Relaxed structures from a DFT study of interstitial O near the interface of SiO2 on Si3N4

They can include metastable forms and reference structures, such as a clean host or a free molecule. Learned potentials proposed many of the starting structures, and made any amorphous part.

A periodic cell (H11N81O76Si97), relaxed in r2SCAN:
265
Lattice="11.3 0 0 0 11.3 0 0.0291 0.0511 25.4063" pbc="T T T"
O 6.309 10.144 0.127
Si 6.88 8.625 0.232
N 1.802 6.472 0.328
Si 3.222 9.733 0.299
O 10.507 10.592 0.321
O 8.99 5.917 0.368
N 10.727 7.866 0.414
Si 9.638 2.251 0.682
O 4.998 5.925 0.787
N 4.192 8.367 0.804
O 11.094 2.945 0.917
N 1.679 9.271 0.859
Si 1.162 2.013 1.05
Si 6.129 4.801 1.08
N 3.785 11.15 1.077
N 8.31 3.1 1.28
Si 3.485 3.828 1.314
Si 5.518 10.915 1.273
Si 10.018 6.62 1.402
N 6.274 1.044 1.607
O 2.566 2.536 1.662
N 5.093 3.515 1.718
N 9.27 0.871 1.832
N 6.64 7.967 1.817
Si 1.533 6.132 1.95
Si 10.626 11.127 1.885
N 11.211 5.506 1.983
Si 7.781 1.599 2.07
N 0.679 0.886 2.214
N 2.724 4.965 2.323
N 7.119 5.283 2.423
Si 5.04 8.416 2.362
Si 1.312 9.192 2.561
Si 5.525 2.159 2.719
Si 8.049 3.894 2.795
N 5.214 10.055 2.79
Si 7.407 6.926 2.939
N 9.163 7.111 2.89
H 10.277 9.053 2.947
N 10.99 9.769 2.852
Si 3.765 11.021 2.875
N 1.484 7.542 3.06
N 7.083 2.551 3.405
Si 10.991 4.611 3.438
H 3.633 6.877 3.44
N 2.389 10.185 3.491
N 4.314 1.267 3.625
N 0.892 3.427 3.728
N 9.507 3.834 3.722
N 4.414 7.473 3.666
Si 0.715 1.698 3.83
Si 2.394 4.246 3.84
H 9.713 1.784 4.095
N 10.49 1.272 4.479
Si 9.677 6.717 4.526
N 11.178 5.99 4.627
N 6.834 7.358 4.568
N 2.432 5.673 4.722
Si 1.353 6.92 4.713
N 1.967 1.137 4.894
N 3.438 3.523 4.985
Si 3.527 1.862 5.099
N 8.472 5.54 5.109
Si 5.247 7.186 5.138
Si 1.905 10.708 5.085
H 7.419 2.461 5.197
Si 9.057 4 5.448
N 0.365 10.388 5.703
Si 10.342 0.299 5.822
N 9.275 7.78 5.828
Si 7.804 6.826 5.904
N 8.069 2.706 5.953
Si 3.307 4.983 5.959
N 4.873 5.649 6.017
N 1.852 7.7 6.204
N 3.09 10.134 6.204
H 5.576 10.714 6.255
N 8.952 10.695 6.28
H 10.905 4.943 6.361
N 5.067 8.264 6.523
N 10.214 4.256 6.642
N 4.178 1.531 6.673
Si 3.358 8.523 6.783
Si 9.319 9.085 6.878
Si 4.324 11.116 6.901
N 10.822 0.828 7.349
N 2.264 5.17 7.361
Si 5.802 5.246 7.425
N 7.016 6.53 7.373
Si 0.435 10.615 7.427
Si 7.475 2.471 7.541
N 6.069 3.52 7.659
Si 1.812 6.794 7.734
N 7.706 9.152 7.718
Si 7.997 10.887 7.739
Si 6.345 8.118 7.785
N 6.807 0.853 7.91
N 10.76 9.27 7.943
Si 4.67 2.526 8.083
Si 10.28 3.752 8.239
N 1.692 0.146 8.288
N 0.614 3.123 8.299
N 3.169 7.679 8.312
Si 0.597 1.451 8.489
N 8.935 2.69 8.495
Si 1.961 4.066 8.627
N 4.283 10.763 8.591
N 4.905 5.52 8.842
N 3.292 3.126 8.879
N 0.555 6.927 8.931
Si 5.651 0.327 9.201
N 8.888 11.149 9.191
Si 0.198 8.579 9.304
Si 4.302 6.996 9.413
N 5.657 8.087 9.393
Si 9.399 1.453 9.592
N 10.219 4.822 9.59
H 5.251 4.941 9.599
Si 2.726 10.821 9.588
N 5.048 1.798 9.705
N 1.641 9.455 9.851
N 11.054 1.281 10.006
H 9.366 4.777 10.128
N 1.706 4.842 10.165
Si 0.23 5.729 10.199
N 6.488 10.615 10.271
Si 3.531 2.328 10.417
N 2.307 1.151 10.735
Si 5.943 9.081 10.714
Si 8.053 11.164 10.67
N 10.843 8.686 10.901
N 8.406 1.56 10.981
N 3.859 6.521 11.028
H 8.757 7.018 11.106
N 3.615 10.478 11.171
Si 2.924 5.049 11.337
Si 0.624 0.927 11.406
Si 1.124 9.245 11.456
N 3.683 3.527 11.704
N 4.442 9.172 11.673
N 11.16 6.258 11.844
Si 9.946 7.54 11.795
O 6.936 8.701 11.96
Si 3.708 7.664 12.302
N 0.885 10.709 12.288
N 8.581 10.745 12.272
N 2.013 8.068 12.437
Si 9.003 1.164 12.513
N 10.694 1.611 12.634
Si 4.32 10.7 12.662
O 2.261 5.471 12.782
Si 1.135 6.632 12.94
O 5.528 4.841 12.961
Si 7.268 9.949 12.998
N 5.921 11.095 13.033
Si 4.474 3.61 13.265
N 9.599 8.186 13.35
H 10.161 9.015 13.521
O 5.331 2.291 13.61
O 7.941 1.63 13.687
N 4.704 7.265 13.746
Si 1.562 10.728 13.845
O 3.193 10.987 13.779
Si 5.987 6.056 13.926
O 7.461 6.777 13.916
Si 6.403 1.167 13.978
Si 0.038 1.917 14.157
O 1.136 3.1 14.188
O 0.798 6.842 14.524
Si 8.387 7.993 14.534
O 3.539 3.8 14.625
N 7.433 9.448 14.642
O 0.841 0.596 14.657
O 1.227 9.42 14.701
O 10.195 2.221 15.24
O 6.131 5.228 15.324
Si 4.497 8.006 15.309
O 4.826 9.59 15.306
Si 2.188 3.316 15.418
O 6.305 0.543 15.484
Si 1.429 8.021 15.46
Si 6.278 10.221 15.734
O 2.989 7.735 15.757
O 9.067 7.847 15.994
O 2.397 1.896 16.23
O 5.559 7.412 16.4
O 1.456 4.372 16.464
Si 6.288 5.99 16.738
Si 10.2 2.009 16.836
O 10.444 5.818 16.822
O 0.792 8.188 16.927
O 8.721 1.515 17.204
Si 9.262 6.835 17.245
O 0.069 1.002 17.29
O 7.786 6.139 17.335
O 6.338 10.026 17.347
Si 1.676 0.905 17.356
Si 0.144 4.689 17.414
O 1.937 10.573 17.441
O 10.504 3.393 17.581
O 5.448 5.121 17.761
Si 1.204 9.255 18.098
O 4.71 2.771 18.357
Si 7.981 1.817 18.602
O 7.304 3.291 18.595
O 4.387 0.141 18.75
O 2.275 1.558 18.715
Si 5.807 3.904 18.745
O 9.639 7.536 18.67
O 11.083 9.724 18.728
Si 5.874 10.803 18.701
O 6.808 0.783 18.86
O 0.547 5.137 18.9
Si 3.84 1.632 19.117
O 2.096 8.424 19.197
Si 9.974 8.871 19.552
O 9.082 1.524 19.739
O 8.564 9.614 19.794
O 6.039 9.867 20.015
O 5.732 4.608 20.19
O 3.839 6.565 20.188
Si 0.732 4.986 20.499
Si 2.514 7.479 20.472
O 3.928 2.12 20.654
O 1.837 3.817 20.69
O 1.322 6.45 20.928
Si 7.395 9.858 20.909
O 10.62 8.759 21.048
Si 4.832 5.617 21.079
Si 8.995 1.006 21.273
O 10.657 4.559 21.303
Si 3.126 3.248 21.489
O 10.275 0.084 21.613
O 7.701 11.335 21.551
O 2.907 8.456 21.713
O 3.972 4.554 21.96
O 5.792 6.546 21.964
O 7.31 8.705 22.039
O 8.96 2.424 22.06
Si 10.864 9.971 22.134
O 1.145 10.268 22.354
Si 10.053 3.559 22.475
O 2.659 2.452 22.79
Si 6.819 7.391 22.878
O 11.291 2.669 22.986
Si 2.208 9.206 22.954
O 8.093 6.46 23.266
O 10.15 9.473 23.49
Si 1.413 2.925 23.672
O 9.359 4.328 23.724
O 1.453 4.609 23.732
O 1.286 8.145 23.773
O 3.683 6.542 23.99
O 3.238 9.827 24.052
Si 8.334 5.356 24.443
N 6.117 7.778 24.389
Si 2.543 5.499 24.563
H 9.539 1.803 24.722
O 1.514 1.865 24.895
O 6.918 4.759 25.013
Si 4.705 7.165 25.126
Si 9.97 9.273 25.079
O 3.36 4.232 25.17
O 8.449 8.886 25.327
Si 1.082 7.991 25.366

A periodic cell (H11N81O76Si97), relaxed in r2SCAN:
265
Lattice="11.3 0 0 0 11.3 0 0.0291 0.0511 25.4063" pbc="T T T"
O 6.302 10.138 0.131
Si 6.868 8.617 0.241
N 1.796 6.466 0.335
Si 3.213 9.727 0.297
O 10.501 10.585 0.322
O 8.997 5.897 0.369
N 10.72 7.859 0.428
Si 9.634 2.25 0.68
O 4.984 5.924 0.792
N 4.184 8.364 0.811
O 11.086 2.946 0.931
N 1.672 9.266 0.863
Si 1.154 2.012 1.054
Si 6.119 4.803 1.083
N 3.776 11.145 1.077
N 8.303 3.097 1.277
Si 3.477 3.827 1.319
Si 5.509 10.912 1.273
Si 10.01 6.614 1.409
N 6.266 1.041 1.607
O 2.558 2.535 1.669
N 5.086 3.514 1.721
N 9.263 0.868 1.824
N 6.626 7.962 1.829
Si 10.62 11.125 1.883
N 11.208 5.507 1.995
Si 1.53 6.132 1.957
Si 7.775 1.596 2.066
N 0.676 0.881 2.216
N 2.72 4.962 2.332
N 7.108 5.284 2.429
Si 5.029 8.416 2.372
Si 1.306 9.19 2.565
Si 5.519 2.158 2.719
Si 8.038 3.894 2.788
N 5.207 10.057 2.793
N 9.152 7.106 2.901
H 10.271 9.049 2.943
N 10.983 9.767 2.852
Si 3.758 11.021 2.877
Si 7.396 6.926 2.954
N 1.485 7.543 3.068
N 7.078 2.549 3.402
Si 10.984 4.617 3.448
H 3.626 6.889 3.476
N 2.385 10.183 3.502
N 4.309 1.266 3.63
N 0.883 3.428 3.74
N 9.491 3.851 3.722
N 4.407 7.489 3.693
Si 0.711 1.697 3.828
Si 2.389 4.244 3.848
H 9.719 1.849 4.075
N 10.467 1.284 4.446
Si 9.663 6.721 4.541
N 11.169 6.001 4.636
N 6.831 7.375 4.587
N 2.424 5.669 4.732
Si 1.352 6.922 4.72
N 1.963 1.142 4.902
N 3.445 3.525 4.988
Si 3.529 1.862 5.106
N 8.452 5.551 5.131
Si 1.899 10.714 5.09
H 7.397 2.467 5.199
Si 5.247 7.21 5.165
Si 9.034 4.008 5.44
N 0.333 10.408 5.664
Si 10.288 0.311 5.778
Si 7.791 6.841 5.933
N 9.269 7.781 5.851
N 8.054 2.71 5.951
Si 3.317 4.986 5.961
N 4.872 5.669 6.036
N 1.865 7.701 6.209
N 3.081 10.144 6.231
H 10.905 4.938 6.313
N 8.922 10.688 6.268
H 5.559 10.683 6.41
N 10.222 4.246 6.603
N 5.072 8.28 6.561
N 4.178 1.539 6.689
Si 3.362 8.526 6.8
Si 9.297 9.09 6.892
Si 4.288 11.134 6.967
N 10.756 0.856 7.308
N 2.291 5.168 7.373
N 7.008 6.557 7.413
Si 0.374 10.64 7.371
Si 7.473 2.493 7.546
Si 5.792 5.278 7.456
N 6.067 3.55 7.664
Si 1.838 6.794 7.737
N 7.698 9.167 7.745
Si 7.983 10.902 7.742
N 6.8 0.876 7.917
Si 6.333 8.141 7.864
N 10.766 9.293 7.939
N 1.652 0.201 8.148
Si 4.68 2.553 8.098
Si 10.273 3.784 8.207
N 0.608 3.154 8.272
N 3.173 7.691 8.332
Si 0.556 1.491 8.409
N 8.946 2.711 8.479
Si 1.97 4.068 8.638
N 4.228 10.842 8.698
N 3.274 3.09 8.899
N 4.904 5.553 8.881
N 0.582 6.955 8.921
Si 5.671 0.378 9.238
N 8.893 11.17 9.173
Si 0.237 8.607 9.286
Si 2.608 10.96 9.444
N 10.217 4.865 9.537
Si 4.297 7.03 9.472
N 5.623 8.156 9.48
Si 9.432 1.466 9.563
H 5.279 4.992 9.639
N 5.106 1.863 9.724
N 1.692 9.545 9.873
N 11.111 1.264 9.971
H 9.38 4.799 10.098
N 1.712 4.85 10.164
Si 0.234 5.743 10.172
N 6.484 10.66 10.296
Si 3.578 2.305 10.438
N 2.434 0.985 10.69
Si 8.069 11.204 10.662
N 10.876 8.69 10.865
Si 5.868 9.16 10.852
N 8.459 1.608 10.95
H 8.748 7.068 11.008
N 3.856 6.535 11.079
Si 0.666 0.857 11.385
Si 2.915 5.048 11.37
Si 1.14 9.211 11.462
N 3.675 3.503 11.727
Si 9.934 7.547 11.731
N 11.119 6.248 11.792
N 4.459 9.225 11.914
O 7.033 8.789 11.96
N 8.734 10.794 12.213
N 0.926 10.663 12.29
Si 3.722 7.7 12.36
N 1.984 8.009 12.408
Si 9.112 1.211 12.458
N 10.811 1.604 12.597
O 2.182 5.416 12.79
Si 1.078 6.6 12.912
O 5.539 4.859 12.961
Si 7.463 10.005 12.996
N 6.127 11.161 13.021
Si 4.523 3.599 13.279
N 9.594 8.179 13.286
Si 4.632 10.352 13.273
H 10.185 8.986 13.471
O 8.093 1.735 13.626
O 5.452 2.335 13.619
O 3.204 11.067 13.566
Si 1.645 10.661 13.84
O 7.395 6.862 13.916
N 4.572 7.154 13.856
Si 6.572 1.244 13.953
Si 5.956 6.072 13.956
Si 0.122 1.842 14.154
O 1.232 3.006 14.178
O 0.61 6.837 14.456
Si 8.423 8.002 14.517
O 3.593 3.769 14.647
O 0.864 0.488 14.668
O 1.414 9.31 14.682
N 7.671 9.55 14.651
N 5.029 9.801 14.851
O 10.272 2.18 15.22
O 6.186 5.227 15.332
Si 2.243 3.264 15.429
O 6.577 0.671 15.486
Si 4.209 7.711 15.46
Si 1.347 7.892 15.464
O 3.933 9.315 15.641
Si 6.453 10.335 15.654
O 2.748 7.158 15.855
O 9.113 7.777 15.959
O 2.443 1.842 16.243
O 1.461 4.305 16.454
O 5.428 7.333 16.477
Si 10.234 1.977 16.818
O 10.457 5.779 16.837
Si 6.282 5.967 16.762
O 0.697 8.237 16.896
O 8.757 1.484 17.182
Si 9.276 6.806 17.242
O 6.263 10.018 17.237
O 0.096 0.979 17.294
Si 1.7 0.874 17.373
Si 0.161 4.643 17.41
O 7.775 6.167 17.362
O 1.944 10.55 17.482
O 10.506 3.361 17.575
O 5.471 5.045 17.759
Si 1.182 9.239 18.095
O 4.729 2.726 18.392
Si 8 1.763 18.574
O 7.324 3.238 18.615
Si 5.86 10.762 18.633
O 2.28 1.544 18.735
O 9.662 7.515 18.663
O 4.385 0.113 18.755
O 6.831 0.715 18.785
Si 5.83 3.854 18.766
O 11.086 9.72 18.768
O 0.573 5.089 18.894
Si 3.843 1.597 19.141
O 2.074 8.361 19.165
Si 9.977 8.843 19.56
O 9.086 1.467 19.724
O 8.564 9.581 19.787
O 6.042 9.809 19.936
O 5.748 4.585 20.199
O 3.837 6.538 20.192
Si 0.731 4.949 20.495
Si 2.501 7.446 20.458
O 3.926 2.079 20.681
O 1.832 3.781 20.707
O 1.317 6.414 20.927
Si 7.372 9.829 20.871
Si 4.833 5.59 21.081
O 10.604 8.721 21.065
Si 8.972 0.972 21.261
O 10.647 4.528 21.289
Si 3.125 3.218 21.502
O 7.663 11.312 21.513
O 10.242 0.048 21.632
O 2.879 8.438 21.697
O 8.946 2.395 22.042
O 3.974 4.527 21.961
O 5.784 6.519 21.978
O 7.274 8.693 22.02
Si 10.843 9.939 22.143
O 1.123 10.248 22.362
Si 10.034 3.535 22.461
O 2.652 2.439 22.811
Si 6.805 7.383 22.877
Si 2.193 9.185 22.948
O 11.276 2.658 22.991
O 8.089 6.469 23.276
O 10.132 9.441 23.501
Si 1.397 2.918 23.675
O 9.331 4.314 23.703
O 1.44 4.602 23.74
O 1.275 8.126 23.777
O 3.672 6.537 23.994
O 3.226 9.806 24.049
Si 8.328 5.351 24.44
N 6.107 7.774 24.393
Si 2.532 5.493 24.567
H 9.542 1.806 24.719
O 1.496 1.859 24.902
O 6.91 4.764 25.018
Si 4.693 7.162 25.129
Si 9.959 9.261 25.091
O 3.35 4.229 25.175
Si 1.073 7.983 25.371
O 8.441 8.874 25.356

A periodic cell (H11N81O76Si97), relaxed in r2SCAN:
265
Lattice="11.3 0 0 0 11.3 0 0.0291 0.0511 25.4063" pbc="T T T"
O 6.299 10.138 0.124
Si 6.867 8.617 0.231
N 1.791 6.455 0.326
Si 3.214 9.726 0.293
O 10.501 10.584 0.325
O 8.999 5.891 0.379
N 10.72 7.86 0.429
Si 9.637 2.247 0.681
O 4.985 5.922 0.789
N 4.185 8.36 0.8
O 11.094 2.938 0.922
N 1.674 9.264 0.861
Si 1.16 2.003 1.061
Si 6.119 4.804 1.084
N 3.776 11.145 1.074
N 8.31 3.098 1.281
Si 3.48 3.823 1.324
Si 5.51 10.913 1.268
Si 10.012 6.615 1.411
N 6.269 1.04 1.607
O 2.559 2.534 1.681
N 5.09 3.513 1.726
N 9.264 0.867 1.825
N 6.627 7.963 1.819
Si 10.62 11.124 1.886
N 11.209 5.506 1.997
Si 1.531 6.128 1.952
Si 7.778 1.597 2.067
N 0.676 0.878 2.223
N 2.721 4.962 2.329
N 7.109 5.286 2.429
Si 5.03 8.415 2.361
Si 1.307 9.192 2.562
Si 5.523 2.157 2.721
Si 8.04 3.897 2.789
N 5.207 10.055 2.787
Si 7.397 6.931 2.948
N 9.153 7.116 2.896
H 10.274 9.044 2.935
N 10.984 9.765 2.853
Si 3.759 11.02 2.875
N 1.484 7.543 3.058
N 7.081 2.549 3.403
Si 10.982 4.624 3.452
H 3.631 6.882 3.465
N 2.385 10.184 3.502
N 4.311 1.265 3.629
N 0.879 3.433 3.741
N 9.491 3.858 3.727
N 4.405 7.49 3.68
Si 0.708 1.703 3.829
Si 2.386 4.248 3.846
H 9.721 1.877 4.082
N 10.46 1.293 4.44
Si 9.663 6.734 4.535
N 11.167 6.009 4.636
N 6.83 7.393 4.575
N 2.421 5.677 4.723
Si 1.35 6.93 4.711
N 1.962 1.15 4.898
N 3.441 3.533 4.988
Si 3.528 1.869 5.1
N 8.445 5.569 5.116
Si 1.895 10.723 5.087
H 7.41 2.467 5.195
Si 5.247 7.222 5.152
Si 9.028 4.028 5.443
N 0.328 10.422 5.663
Si 10.28 0.322 5.772
N 9.271 7.796 5.846
N 8.061 2.719 5.95
Si 7.791 6.86 5.92
Si 3.315 5.001 5.954
N 4.873 5.68 6.017
N 1.86 7.719 6.193
N 3.079 10.162 6.229
H 10.875 4.985 6.335
N 8.918 10.699 6.271
H 5.559 10.688 6.418
N 5.073 8.291 6.547
N 10.192 4.293 6.623
N 4.183 1.549 6.679
Si 3.361 8.541 6.782
Si 9.299 9.102 6.893
Si 4.288 11.147 6.967
N 10.742 0.874 7.299
N 2.283 5.194 7.362
Si 5.796 5.291 7.433
N 7.011 6.572 7.399
Si 0.367 10.663 7.368
Si 7.47 2.506 7.541
N 6.067 3.564 7.644
Si 1.829 6.82 7.728
N 7.706 9.18 7.753
Si 7.988 10.918 7.753
N 6.801 0.889 7.915
Si 6.337 8.156 7.851
N 10.766 9.314 7.946
N 1.638 0.233 8.143
Si 4.679 2.571 8.079
Si 10.258 3.812 8.221
N 0.593 3.179 8.255
N 3.167 7.719 8.313
Si 0.534 1.517 8.399
N 8.929 2.739 8.491
Si 1.959 4.086 8.617
N 4.222 10.867 8.697
N 4.904 5.571 8.849
N 3.27 3.114 8.869
N 0.586 6.984 8.93
Si 5.668 0.397 9.237
N 8.886 11.201 9.192
Si 0.245 8.638 9.298
Si 4.298 7.05 9.433
Si 2.601 10.998 9.437
N 5.625 8.174 9.462
Si 9.406 1.504 9.587
N 10.216 4.884 9.558
H 5.274 5.015 9.613
N 5.104 1.888 9.706
N 1.698 9.58 9.875
N 11.089 1.311 9.962
N 1.697 4.853 10.148
H 9.353 4.884 10.081
Si 0.236 5.768 10.179
N 6.478 10.68 10.299
Si 3.575 2.333 10.41
N 2.418 1.033 10.671
Si 8.06 11.223 10.682
Si 5.879 9.169 10.841
N 10.891 8.73 10.882
N 8.434 1.629 10.979
N 3.843 6.541 11.021
H 8.775 7.097 11.025
Si 2.915 5.065 11.329
Si 0.645 0.921 11.371
Si 1.153 9.27 11.47
N 3.683 3.531 11.691
N 11.148 6.29 11.803
Si 9.956 7.583 11.751
O 7.057 8.794 11.936
N 4.479 9.205 11.902
N 8.716 10.818 12.243
Si 3.749 7.682 12.309
N 0.909 10.739 12.271
N 2.022 8.074 12.414
Si 9.076 1.24 12.498
N 10.781 1.686 12.589
O 2.21 5.47 12.747
O 5.661 4.795 12.896
Si 1.123 6.658 12.902
Si 7.449 9.998 13.006
N 6.085 11.122 13.034
Si 4.549 3.624 13.225
N 9.62 8.195 13.314
Si 4.624 10.265 13.312
H 10.207 8.999 13.52
O 3.238 11.068 13.534
O 5.372 2.307 13.644
O 8.023 1.709 13.673
N 4.637 7.086 13.745
Si 1.656 10.802 13.8
Si 6.008 6.018 13.904
O 7.45 6.811 13.906
Si 6.492 1.205 13.969
Si 0.142 2.04 14.103
O 1.107 3.334 14.165
O 3.588 3.966 14.53
O 0.766 6.902 14.472
Si 8.428 7.987 14.523
O 1.065 0.782 14.551
O 1.24 9.504 14.66
N 7.608 9.5 14.65
N 4.897 9.572 14.886
O 10.292 2.211 15.208
Si 4.479 7.969 15.23
Si 2.213 3.609 15.335
O 6.167 5.213 15.317
Si 1.421 8.078 15.396
O 6.403 0.573 15.481
Si 6.318 10.226 15.628
O 2.965 7.774 15.722
O 9.118 7.779 15.97
O 2.432 2.24 16.184
O 1.541 4.671 16.412
O 5.506 7.406 16.375
Si 6.259 5.999 16.723
O 2.433 10.922 16.743
Si 10.362 1.984 16.802
O 10.394 5.744 16.885
O 0.734 8.156 16.853
O 0.215 0.918 17.186
Si 1.822 1.112 17.178
O 8.879 1.559 17.206
O 6.23 9.949 17.23
O 7.745 6.172 17.348
Si 9.241 6.804 17.254
Si 0.242 4.751 17.429
O 10.819 3.322 17.554
O 5.458 5.106 17.765
O 2.395 10.076 17.936
Si 1.193 8.968 18.179
O 4.753 2.76 18.384
O 2.343 1.555 18.639
Si 8.047 1.784 18.56
O 7.337 3.246 18.562
Si 5.909 10.75 18.608
O 6.934 0.668 18.695
Si 5.854 3.888 18.737
O 9.627 7.491 18.684
O 11.122 9.624 18.743
O 4.472 0.15 18.755
O 0.599 5.166 18.948
Si 3.888 1.604 19.111
O 1.919 8.022 19.266
Si 9.978 8.817 19.566
O 9.085 1.516 19.761
O 8.588 9.593 19.789
O 6.068 9.803 19.921
O 5.799 4.561 20.2
O 3.835 6.438 20.267
Si 0.729 4.875 20.54
Si 2.484 7.285 20.593
O 3.93 2.029 20.666
O 1.831 3.697 20.691
Si 7.383 9.813 20.866
Si 4.869 5.511 21.12
O 1.339 6.262 21.146
O 10.606 8.7 21.07
Si 8.966 0.958 21.275
O 10.628 4.438 21.284
Si 3.127 3.151 21.499
O 7.662 11.293 21.517
O 10.245 11.331 21.613
O 2.88 8.385 21.725
O 4.009 4.429 21.977
O 5.807 6.454 22.014
O 7.277 8.659 21.999
O 8.927 2.349 22.108
Si 10.85 9.928 22.136
O 1.134 10.233 22.341
Si 10.025 3.487 22.493
O 2.64 2.376 22.805
Si 6.819 7.361 22.881
O 11.271 2.618 23.023
Si 2.194 9.174 22.951
O 8.112 6.465 23.29
O 10.14 9.448 23.5
Si 1.404 2.878 23.684
O 9.339 4.298 23.722
O 1.451 4.56 23.743
O 1.266 8.129 23.781
O 3.67 6.519 23.988
O 3.225 9.806 24.045
N 6.108 7.77 24.385
Si 8.336 5.342 24.451
Si 2.531 5.473 24.564
H 9.535 1.797 24.724
O 1.516 1.828 24.916
O 6.913 4.76 25.02
Si 4.693 7.155 25.12
Si 9.961 9.262 25.089
O 3.359 4.218 25.179
O 8.44 8.876 25.343
Si 1.073 7.979 25.373
